Relaxed structures from a DFT study of the gas-phase ligand exchange Sn(CH3)4 + AlH3 → SnH(CH3)3 + AlH2(CH3)

They can include metastable forms and fragments. Learned potentials proposed many of the starting structures.

A free molecule (4 C, 12 H and 1 Sn atoms, singlet), relaxed in ωB97X-D3(BJ):
17
pbc="F F F"
Sn 0 0 0
C -0.017 1.635 -1.374
H -0.223 1.281 -2.396
H 0.956 2.15 -1.377
H -0.793 2.365 -1.099
C -1.902 -0.972 -0.026
H -1.915 -1.818 0.677
H -2.128 -1.356 -1.032
H -2.7 -0.271 0.263
C 0.4 0.728 1.968
H 0.413 -0.1 2.693
H 1.378 1.233 2.003
H -0.371 1.448 2.28
C 1.518 -1.391 -0.567
H 1.33 -1.78 -1.579
H 2.508 -0.91 -0.561
H 1.545 -2.243 0.13

A free molecule (3 C, 10 H and 1 Sn atoms, singlet), relaxed in ωB97X-D3(BJ):
14
pbc="F F F"
Sn 0.023 0.136 0.553
C -1.791 0.883 -0.287
H -1.845 1.978 -0.191
H -1.849 0.626 -1.355
H -2.665 0.449 0.222
C 0.087 -1.987 0.343
H -0.764 -2.456 0.859
H 1.017 -2.394 0.767
H 0.042 -2.265 -0.721
C 1.687 1.004 -0.462
H 1.675 2.1 -0.367
H 1.655 0.748 -1.532
H 2.635 0.631 -0.046
H 0.093 0.547 2.218

The products' complex (1 Al, 4 C, 15 H and 1 Sn atoms, singlet), relaxed in ωB97X-D3(BJ):
21
pbc="F F F"
Sn 0.278 -0.67 -0.517
C 2.162 0.28 -0.294
H 2.753 -0.223 0.485
H 2.718 0.228 -1.242
H 2.031 1.334 -0.014
C -0.378 2.063 1.67
H -0.868 2.893 2.21
H -0.282 2.391 0.622
H 0.637 1.971 2.092
C 0.474 -2.695 -1.137
H 0.89 -2.735 -2.154
H 1.145 -3.244 -0.461
H -0.507 -3.191 -1.141
C -1.101 0.393 -1.723
H -1.271 1.402 -1.326
H -2.061 -0.139 -1.749
H -0.704 0.471 -2.747
Al -1.441 0.425 1.93
H -0.364 -0.861 1.114
H -2.751 0.217 1.037
H -1.36 -0.31 3.344
